Relaxed structures from a DFT study of gaseous CdMe; name: methylcadmium

They can include metastable forms and fragments. An ion may have rearranged or come apart. Learned potentials proposed many of the starting structures.

The neutral form of CdMe (1 C, 1 Cd and 3 H atoms, doublet), relaxed in ωB97X-D3(BJ):
5
pbc="F F F"
Cd -0.344 -0.724 1.814
C 0.041 0.087 -0.219
H -0.804 0.715 -0.503
H 0.961 0.673 -0.185
H 0.146 -0.751 -0.908

The cation of CdMe (1 C, 1 Cd and 3 H atoms, charge +1, singlet), relaxed in ωB97X-D3(BJ):
5
pbc="F F F"
Cd -0.318 -0.687 1.722
C 0.044 0.095 -0.238
H -0.819 0.72 -0.455
H 0.973 0.652 -0.15
H 0.12 -0.779 -0.879

The anion of CdMe (1 C, 1 Cd and 3 H atoms, charge -1, singlet), relaxed in ωB97X-D3(BJ):
5
pbc="F F F"
Cd -0.474 -0.818 1.891
C 0.052 0.09 -0.209
H -0.744 0.766 -0.556
H 0.99 0.665 -0.165
H 0.175 -0.704 -0.961
